Relaxed structures from a DFT study of Al substituting for Ru at the coincidence interface of RuAl(110) with Si-terminated 3C-SiC(111)

They can include metastable forms and reference structures, such as a clean host or a free molecule. Learned potentials proposed many of the starting structures, and made any amorphous part.

A periodic cell (Al79C80Ru77Si80), relaxed in r2SCAN with the first 66 atoms held:
316
Lattice="-8.9482 8.4365 0 -5.9655 -12.6547 0 -0.5415 -0.1772 22.9711" pbc="T T T"
Si -8.289 -10.577 20.204
Si -5.266 -9.76 20.234
Si -10.53 -8.459 20.198
Si -4.512 -6.818 20.2
Si -12.781 -6.377 20.186
Si -9.772 -5.571 20.23
Si -6.78 -4.674 20.187
Si -14.988 -4.277 20.176
Si -3.815 -3.89 20.176
Si -11.979 -3.455 20.225
Si -9.026 -2.583 20.207
Si -6.049 -1.75 20.206
Si -3.044 -0.958 20.249
Si -11.249 -0.465 20.199
Si -8.294 0.38 20.213
Si -5.274 1.254 20.211
Si -10.504 2.497 20.154
Si -7.533 3.328 20.23
Si -9.776 5.386 20.202
Si -7.515 -7.658 20.253
C -7.003 -9.369 20.807
C -9.242 -7.257 20.842
C -3.278 -5.556 20.793
C -11.516 -5.171 20.834
C -8.513 -4.281 20.769
C -5.529 -3.414 20.829
C -2.553 -2.675 20.818
C -10.742 -2.168 20.755
C -12.961 -0.067 20.777
C -10.011 0.809 20.804
C -7.011 1.589 20.839
C -9.258 3.713 20.79
C -6.299 4.602 20.774
C -8.579 6.693 20.828
C -6.235 -6.356 20.936
C -13.73 -3.068 20.883
C -7.768 -1.312 20.882
C -4.812 -0.457 20.858
C -1.851 0.372 20.894
C -4.04 2.533 20.858
Ru -6.372 -0.106 22.499
Ru -6.388 -4.475 22.636
Ru -15.377 -4.432 22.608
Ru -3.488 -0.151 22.619
Ru -9.481 -8.559 22.699
Ru -6.478 -8.618 22.744
Ru -3.326 -4.41 22.695
Ru -9.369 -4.341 22.678
Ru -9.439 -0.077 22.74
Al -11.008 1.851 22.734
Al -10.937 -6.439 22.801
Ru -12.351 -4.352 22.76
Al -4.968 -2.362 22.795
Al -2.024 -2.256 22.817
Al -10.909 -2.214 22.808
Al -7.884 -2.237 22.832
Al -7.847 1.945 22.787
Ru -6.439 4.141 22.818
Al -7.944 6.161 22.79
Al -7.885 -10.7 22.891
Al -7.975 -6.51 22.857
Al -4.991 -6.472 22.894
Al -13.923 -2.303 22.874
Ru -12.575 -0.149 22.872
Al -4.851 2.02 22.853
Ru -9.382 3.953 22.886
Al -7.369 -4.186 1.831
Al -4.388 -4.205 1.837
Ru -5.881 -2.089 1.835
Al -4.421 0.017 1.848
Ru -8.9 2.18 1.817
Ru -8.884 6.318 1.832
Ru -5.904 -10.548 1.905
Al -10.321 -8.413 1.905
Al -7.413 -8.411 1.863
Ru -11.858 -6.306 1.895
Ru -8.897 -6.271 1.886
Ru -5.916 -6.305 1.928
Al -13.359 -4.205 1.895
Al -10.399 -4.173 1.907
Ru -11.868 -2.062 1.882
Ru -8.868 -2.09 1.859
Ru -2.934 -2.067 1.859
Al -10.328 0.018 1.903
Al -7.374 0.025 1.859
Al -1.398 -0.002 1.887
Ru -11.865 2.104 1.902
Ru -5.878 2.125 1.851
Ru -2.895 2.095 1.9
Al -4.478 -8.422 1.985
Al -7.347 4.246 1.988
Al -10.455 4.253 1.954
Al -7.379 -10.548 4.021
Ru -8.864 -8.423 3.985
Ru -5.923 -8.428 4.021
Al -10.369 -6.309 4.003
Al -7.397 -6.304 4.009
Al -4.405 -6.316 4.036
Ru -14.843 -4.215 3.987
Ru -11.873 -4.204 3.988
Ru -8.876 -4.189 3.969
Ru -5.89 -4.196 3.959
Ru -2.943 -4.202 4.006
Al -13.341 -2.088 4.007
Al -10.382 -2.083 3.995
Al -7.383 -2.086 3.983
Al -4.402 -2.09 3.997
Al -1.427 -2.098 3.995
Ru -11.856 0.029 4.012
Ru -8.877 0.027 3.976
Ru -5.896 0.014 3.959
Ru -2.914 0 3.982
Al -10.366 2.133 4.011
Al -7.418 2.129 3.963
Al -4.4 2.118 3.994
Ru -8.898 4.235 3.997
Ru -5.878 4.23 3.999
Al -7.403 6.333 3.991
Ru -5.857 -10.536 6.111
Al -10.353 -8.433 6.081
Al -7.395 -8.439 6.112
Al -4.398 -8.405 6.108
Ru -11.872 -6.316 6.093
Ru -8.869 -6.314 6.098
Ru -5.908 -6.322 6.138
Al -13.353 -4.213 6.09
Al -10.38 -4.203 6.056
Al -7.388 -4.2 6.054
Al -4.411 -4.212 6.113
Ru -11.871 -2.081 6.145
Ru -8.902 -2.088 6.092
Ru -5.888 -2.108 6.096
Ru -2.907 -2.107 6.142
Al -10.378 0.025 6.106
Al -7.393 0.005 6.076
Al -4.396 -0.002 6.074
Al -1.427 0 6.098
Ru -11.853 2.143 6.149
Ru -8.888 2.133 6.141
Ru -5.936 2.115 6.053
Ru -2.908 2.092 6.105
Al -10.373 4.235 6.114
Al -7.405 4.234 6.071
Ru -8.887 6.337 6.128
Al -4.493 2.111 8.044
Al -7.304 -10.543 8.097
Ru -8.904 -4.208 8.132
Al -7.411 -2.098 8.134
Ru -8.87 -8.508 8.236
Ru -5.889 -8.393 8.236
Al -10.349 -6.33 8.154
Ru -5.934 -4.252 8.193
Ru -14.845 -4.239 8.207
Ru -11.854 -4.196 8.174
Al -10.403 -2.054 8.24
Al -4.387 -2.137 8.236
Ru -8.881 0.041 8.198
Ru -5.864 -0.023 8.153
Al -7.352 2.11 8.244
Ru -8.857 4.237 8.232
Ru -5.914 4.237 8.155
Al -7.431 -6.328 8.255
Al -4.416 -6.298 8.285
Ru -2.898 -4.204 8.264
Al -13.361 -2.08 8.294
Al -1.418 -2.124 8.293
Ru -2.911 0.023 8.321
Ru -11.883 0.076 8.251
Al -10.353 2.134 8.32
Al -7.39 6.346 8.255
Al -10.458 -8.367 10.137
Al -4.486 -4.21 10.146
Al -7.357 -8.339 10.174
Al -7.542 -4.218 10.177
Al -13.318 -4.131 10.175
Al -10.326 -4.092 10.197
Al -1.36 -0.169 10.223
Al -7.285 0.015 10.185
Al -10.401 0.061 10.23
Al -2.968 2.059 10.169
Al -10.255 4.188 10.22
Al -7.33 4.219 10.199
Al -4.45 -8.447 10.273
Ru -11.838 -6.267 10.339
Ru -6.004 -2.163 10.268
Ru -8.865 -2.059 10.291
Al -4.512 -0.218 10.291
Ru -5.63 2.056 10.335
Ru -6.101 -10.596 10.442
Ru -9.031 -6.327 10.389
Ru -11.877 -2.071 10.451
Ru -8.735 2.056 10.535
Ru -11.938 2.208 10.643
Ru -8.796 6.359 10.69
Ru -6.023 -6.239 10.784
Ru -2.9 -2.268 10.825
Si -10.402 2.409 12.535
Si -5.37 -9.77 12.6
Si -4.518 -6.816 12.605
Si -12.743 -6.376 12.557
Si -9.753 -5.512 12.586
Si -15.007 -4.144 12.606
Si -3.854 -3.776 12.646
Si -12.007 -3.293 12.622
Si -9.044 -2.534 12.624
Si -6.079 -1.656 12.582
Si -11.324 -0.577 12.636
Si -5.355 1.327 12.626
Si -7.62 3.251 12.621
Si -8.277 -10.522 12.668
Si -10.586 -8.478 12.679
Si -7.623 -7.548 12.651
Si -6.784 -4.614 12.672
Si -3.125 -0.794 12.714
Si -8.331 0.488 12.653
Si -9.79 5.436 12.659
C -3.285 -5.504 13.132
C -6.296 -6.341 13.203
C -11.516 -5.056 13.201
C -2.576 -2.527 13.209
C -8.533 6.752 13.162
C -7.073 -9.241 13.302
C -9.335 -7.199 13.326
C -8.524 -4.234 13.285
C -5.552 -3.362 13.296
C -13.75 -2.975 13.334
C -7.797 -1.244 13.273
C -4.844 -0.388 13.295
C -13.049 -0.065 13.27
C -1.835 0.423 13.285
C -10.078 0.746 13.309
C -4.052 2.52 13.332
C -9.322 3.761 13.306
C -6.362 4.583 13.26
C -10.737 -2.165 13.402
C -7.057 1.656 13.388
Si -3.301 -5.535 15.106
Si -11.522 -5.087 15.127
Si -8.539 6.717 15.128
Si -7.064 -9.281 15.187
Si -9.301 -7.199 15.199
Si -6.292 -6.362 15.155
Si -8.534 -4.242 15.168
Si -5.559 -3.388 15.171
Si -13.76 -2.981 15.19
Si -2.594 -2.549 15.163
Si -10.763 -2.151 15.229
Si -7.798 -1.274 15.168
Si -4.83 -0.417 15.18
Si -13.027 -0.052 15.162
Si -1.835 0.41 15.183
Si -10.044 0.78 15.178
Si -7.052 1.66 15.221
Si -4.059 2.515 15.208
Si -9.304 3.755 15.171
Si -6.324 4.599 15.154
C -5.037 -5.103 15.737
C -6.553 -10.987 15.799
C -8.782 -8.88 15.839
C -5.798 -8.045 15.8
C -11.043 -6.779 15.781
C -8.024 -5.942 15.786
C -13.265 -4.688 15.77
C -10.269 -3.855 15.818
C -7.285 -2.978 15.794
C -4.31 -2.124 15.785
C -12.512 -1.73 15.819
C -1.33 -1.303 15.759
C -9.518 -0.886 15.831
C -6.547 -0.031 15.835
C -3.561 0.812 15.823
C -11.78 1.223 15.767
C -8.803 2.066 15.803
C -5.8 2.926 15.818
C -11.044 4.186 15.752
C -8.056 5.026 15.772
Si -6.547 -10.995 17.688
Si -8.779 -8.883 17.718
Si -5.791 -8.06 17.702
Si -11.034 -6.788 17.677
Si -8.025 -5.953 17.69
Si -5.043 -5.114 17.653
Si -13.26 -4.688 17.669
Si -10.27 -3.852 17.705
Si -7.286 -2.988 17.682
Si -4.309 -2.146 17.685
Si -12.503 -1.732 17.699
Si -1.33 -1.318 17.68
Si -9.52 -0.883 17.697
Si -6.544 -0.031 17.71
Si -3.56 0.808 17.708
Si -11.768 1.213 17.665
Si -8.784 2.06 17.684
Si -5.796 2.927 17.694
Si -11.034 4.172 17.66
Si -8.046 5.01 17.675
C -8.277 -10.59 18.326
C -5.286 -9.764 18.322
C -10.517 -8.468 18.305
C -7.51 -7.629 18.343
C -4.548 -6.794 18.302
C -12.777 -6.375 18.296
C -9.768 -5.548 18.321
C -6.769 -4.692 18.289
C -15.006 -4.262 18.291
C -3.814 -3.845 18.277
C -12.016 -3.439 18.314
C -9.007 -2.58 18.315
C -6.036 -1.728 18.321
C -3.063 -0.895 18.336
C -11.254 -0.467 18.294
C -8.276 0.373 18.325
C -5.286 1.235 18.327
C -10.524 2.478 18.271
C -7.533 3.314 18.31
C -9.78 5.426 18.289

A periodic cell (Al79C80Ru77Si80), relaxed in r2SCAN with the first 66 atoms held:
316
Lattice="-8.9482 8.4365 0 -5.9655 -12.6547 0 -0.5415 -0.1772 22.9711" pbc="T T T"
Si -8.289 -10.577 20.204
Si -5.266 -9.76 20.234
Si -10.53 -8.459 20.198
Si -4.512 -6.818 20.2
Si -12.781 -6.377 20.186
Si -9.772 -5.571 20.23
Si -6.78 -4.674 20.187
Si -14.988 -4.277 20.176
Si -3.815 -3.89 20.176
Si -11.979 -3.455 20.225
Si -9.026 -2.583 20.207
Si -6.049 -1.75 20.206
Si -3.044 -0.958 20.249
Si -11.249 -0.465 20.199
Si -8.294 0.38 20.213
Si -5.274 1.254 20.211
Si -10.504 2.497 20.154
Si -7.533 3.328 20.23
Si -9.776 5.386 20.202
Si -7.515 -7.658 20.253
C -7.003 -9.369 20.807
C -9.242 -7.257 20.842
C -3.278 -5.556 20.793
C -11.516 -5.171 20.834
C -8.513 -4.281 20.769
C -5.529 -3.414 20.829
C -2.553 -2.675 20.818
C -10.742 -2.168 20.755
C -12.961 -0.067 20.777
C -10.011 0.809 20.804
C -7.011 1.589 20.839
C -9.258 3.713 20.79
C -6.299 4.602 20.774
C -8.579 6.693 20.828
C -6.235 -6.356 20.936
C -13.73 -3.068 20.883
C -7.768 -1.312 20.882
C -4.812 -0.457 20.858
C -1.851 0.372 20.894
C -4.04 2.533 20.858
Ru -6.372 -0.106 22.499
Ru -6.388 -4.475 22.636
Ru -15.377 -4.432 22.608
Ru -3.488 -0.151 22.619
Ru -9.481 -8.559 22.699
Ru -6.478 -8.618 22.744
Ru -3.326 -4.41 22.695
Ru -9.369 -4.341 22.678
Ru -9.439 -0.077 22.74
Al -11.008 1.851 22.734
Al -10.937 -6.439 22.801
Ru -12.351 -4.352 22.76
Al -4.968 -2.362 22.795
Al -2.024 -2.256 22.817
Al -10.909 -2.214 22.808
Al -7.884 -2.237 22.832
Al -7.847 1.945 22.787
Ru -6.439 4.141 22.818
Al -7.944 6.161 22.79
Al -7.885 -10.7 22.891
Al -7.975 -6.51 22.857
Al -4.991 -6.472 22.894
Al -13.923 -2.303 22.874
Ru -12.575 -0.149 22.872
Al -4.851 2.02 22.853
Ru -9.382 3.953 22.886
Al -7.361 -4.176 1.833
Al -4.385 -4.192 1.841
Ru -5.878 -2.074 1.835
Al -7.387 0.039 1.836
Al -4.412 0.029 1.843
Ru -8.9 2.198 1.819
Ru -8.88 6.333 1.834
Ru -5.898 -10.535 1.909
Al -10.317 -8.403 1.902
Al -7.406 -8.401 1.862
Ru -11.854 -6.296 1.897
Ru -8.892 -6.262 1.889
Ru -5.911 -6.292 1.93
Al -13.338 -4.193 1.876
Al -10.397 -4.163 1.91
Ru -8.866 -2.079 1.861
Ru -2.929 -2.056 1.864
Ru -11.863 -2.048 1.886
Al -10.326 0.033 1.907
Al -1.396 0.011 1.879
Ru -11.86 2.122 1.91
Ru -5.878 2.138 1.853
Ru -2.891 2.112 1.903
Al -4.47 -8.406 1.986
Al -10.452 4.271 1.96
Al -7.348 4.261 1.992
Ru -14.797 -4.194 3.947
Ru -5.928 0.041 3.91
Al -7.37 -10.523 4.037
Ru -8.856 -8.399 3.982
Ru -5.916 -8.407 4.023
Al -10.366 -6.285 4.006
Al -7.384 -6.278 4.013
Al -4.398 -6.29 4.038
Ru -11.869 -4.182 3.999
Ru -8.869 -4.166 3.967
Ru -5.874 -4.171 3.967
Ru -2.934 -4.164 4.019
Al -13.332 -2.058 4.023
Al -10.372 -2.059 4.001
Al -7.374 -2.07 3.989
Al -4.391 -2.055 4.008
Al -1.418 -2.069 4.017
Ru -2.899 0.029 3.975
Ru -11.847 0.053 4.016
Ru -8.865 0.054 3.98
Al -4.394 2.14 4.006
Al -10.359 2.158 4.019
Al -7.412 2.164 3.985
Ru -8.901 4.259 4.007
Ru -5.867 4.252 3.993
Al -7.395 6.344 4.002
Al -4.495 0.047 5.915
Al -1.302 0.048 5.958
Ru -5.852 -10.503 6.141
Al -10.363 -8.396 6.072
Al -7.367 -8.404 6.104
Al -4.387 -8.378 6.116
Ru -11.869 -6.272 6.102
Ru -8.86 -6.279 6.095
Ru -5.888 -6.28 6.145
Al -13.369 -4.18 6.116
Al -10.36 -4.165 6.062
Al -7.382 -4.165 6.054
Al -4.379 -4.159 6.129
Ru -5.871 -2.08 6.104
Ru -8.878 -2.048 6.097
Al -7.36 0.047 6.089
Al -10.361 0.058 6.109
Ru -5.912 2.156 6.087
Al -10.387 4.287 6.136
Al -7.388 4.262 6.067
Ru -11.85 -2.056 6.152
Ru -2.903 2.067 6.185
Ru -11.845 2.18 6.154
Ru -8.885 2.169 6.154
Ru -8.874 6.356 6.157
Ru -2.891 -1.962 6.263
Al -2.915 0.137 8.049
Ru -8.882 -4.166 8.142
Al -7.369 -2.054 8.128
Al -4.531 2.297 8.149
Al -7.254 -10.37 8.172
Ru -8.868 -8.393 8.152
Al -10.345 -6.274 8.152
Ru -11.851 -4.169 8.181
Ru -5.93 -4.239 8.194
Al -10.363 -2.028 8.249
Ru -5.676 0.023 8.178
Ru -8.843 0.067 8.201
Al -7.336 2.139 8.247
Ru -8.837 4.254 8.242
Ru -5.935 4.333 8.175
Ru -5.856 -8.31 8.257
Al -7.423 -6.298 8.27
Al -4.377 -6.264 8.29
Ru -14.991 -4.219 8.26
Ru -2.886 -4.17 8.31
Al -4.4 -2.187 8.29
Al -13.321 -2.048 8.29
Ru -11.851 0.1 8.253
Al -10.345 2.156 8.322
Al -7.414 6.423 8.292
Al -1.377 -2.159 8.397
Al -10.349 -8.476 10.127
Ru -2.864 1.971 10.125
Al -7.44 -8.471 10.177
Al -7.503 -4.206 10.186
Al -4.543 -4.222 10.185
Al -13.275 -4.104 10.181
Al -10.298 -4.061 10.199
Al -10.374 0.078 10.24
Al -7.24 0.061 10.163
Al -7.338 4.278 10.222
Al -4.404 -8.428 10.292
Ru -5.961 -2.095 10.263
Ru -8.789 -2.034 10.311
Al -10.21 4.174 10.251
Ru -5.898 -10.519 10.363
Ru -11.794 -6.297 10.355
Ru -9.053 -6.295 10.37
Al -4.433 -0.098 10.402
Al -1.489 -0.047 10.358
Ru -5.777 2.126 10.38
Ru -11.803 -2.051 10.458
Ru -8.762 2.065 10.536
Ru -11.956 2.229 10.65
Ru -6.067 -6.289 10.819
Ru -8.815 6.532 10.788
Ru -2.873 -2.436 10.944
Si -8.359 -10.578 12.516
Si -10.411 2.384 12.541
Si -5.371 -9.788 12.579
Si -7.618 -7.593 12.639
Si -4.521 -6.845 12.615
Si -12.747 -6.402 12.56
Si -9.76 -5.53 12.579
Si -15.01 -4.222 12.646
Si -12.006 -3.312 12.614
Si -9.052 -2.554 12.631
Si -6.08 -1.68 12.585
Si -11.329 -0.603 12.636
Si -5.382 1.315 12.641
Si -7.614 3.227 12.62
Si -10.598 -8.509 12.675
Si -6.798 -4.646 12.682
Si -3.866 -3.818 12.686
Si -3.125 -0.825 12.732
Si -8.347 0.461 12.653
Si -9.832 5.405 12.679
C -7.106 -9.31 13.235
C -6.303 -6.375 13.2
C -3.292 -5.54 13.157
C -11.523 -5.078 13.194
C -8.539 6.693 13.182
C -9.336 -7.226 13.299
C -8.535 -4.256 13.286
C -5.569 -3.392 13.305
C -13.761 -3.005 13.307
C -2.6 -2.555 13.262
C -7.802 -1.266 13.271
C -4.851 -0.407 13.291
C -13.055 -0.095 13.273
C -1.839 0.402 13.273
C -10.09 0.721 13.311
C -4.079 2.493 13.331
C -9.326 3.735 13.302
C -6.368 4.563 13.266
C -10.741 -2.188 13.408
C -7.082 1.628 13.399
Si -7.079 -9.318 15.142
Si -3.307 -5.558 15.118
Si -11.528 -5.105 15.123
Si -8.55 6.688 15.141
Si -9.304 -7.222 15.183
Si -6.299 -6.384 15.152
Si -8.543 -4.259 15.17
Si -5.57 -3.408 15.178
Si -13.77 -3.001 15.176
Si -2.604 -2.568 15.18
Si -10.769 -2.17 15.232
Si -7.805 -1.292 15.17
Si -4.834 -0.433 15.182
Si -13.034 -0.073 15.159
Si -1.839 0.394 15.168
Si -10.054 0.761 15.181
Si -7.065 1.642 15.229
Si -4.071 2.494 15.195
Si -9.31 3.736 15.174
Si -6.33 4.58 15.158
C -5.046 -5.123 15.741
C -6.558 -11.007 15.788
C -8.788 -8.901 15.822
C -5.815 -8.073 15.779
C -11.045 -6.797 15.774
C -8.031 -5.962 15.778
C -13.273 -4.707 15.762
C -10.277 -3.873 15.819
C -7.295 -2.995 15.798
C -4.323 -2.14 15.793
C -12.52 -1.751 15.814
C -1.337 -1.318 15.766
C -9.525 -0.903 15.833
C -6.553 -0.048 15.836
C -3.565 0.796 15.818
C -11.789 1.201 15.774
C -8.814 2.048 15.808
C -5.809 2.908 15.82
C -11.049 4.166 15.762
C -8.062 5.003 15.78
Si -6.552 -11.004 17.68
Si -8.782 -8.894 17.706
Si -5.8 -8.075 17.691
Si -11.035 -6.799 17.674
Si -8.03 -5.965 17.687
Si -5.048 -5.126 17.654
Si -13.264 -4.698 17.666
Si -10.274 -3.863 17.705
Si -7.292 -2.999 17.685
Si -4.316 -2.156 17.689
Si -12.509 -1.745 17.696
Si -1.333 -1.326 17.682
Si -9.524 -0.894 17.699
Si -6.548 -0.042 17.712
Si -3.562 0.798 17.704
Si -11.774 1.201 17.668
Si -8.79 2.049 17.687
Si -5.8 2.916 17.694
Si -11.037 4.16 17.665
Si -8.05 4.998 17.68
C -8.28 -10.599 18.322
C -5.291 -9.774 18.319
C -10.519 -8.477 18.302
C -7.515 -7.639 18.338
C -4.555 -6.806 18.299
C -12.779 -6.384 18.293
C -9.771 -5.557 18.32
C -6.775 -4.702 18.289
C -15.008 -4.269 18.29
C -3.819 -3.854 18.279
C -12.02 -3.449 18.313
C -9.012 -2.589 18.316
C -6.042 -1.738 18.324
C -3.067 -0.903 18.337
C -11.258 -0.479 18.294
C -8.28 0.363 18.325
C -5.288 1.226 18.327
C -10.529 2.467 18.276
C -7.537 3.304 18.314
C -9.784 5.417 18.292
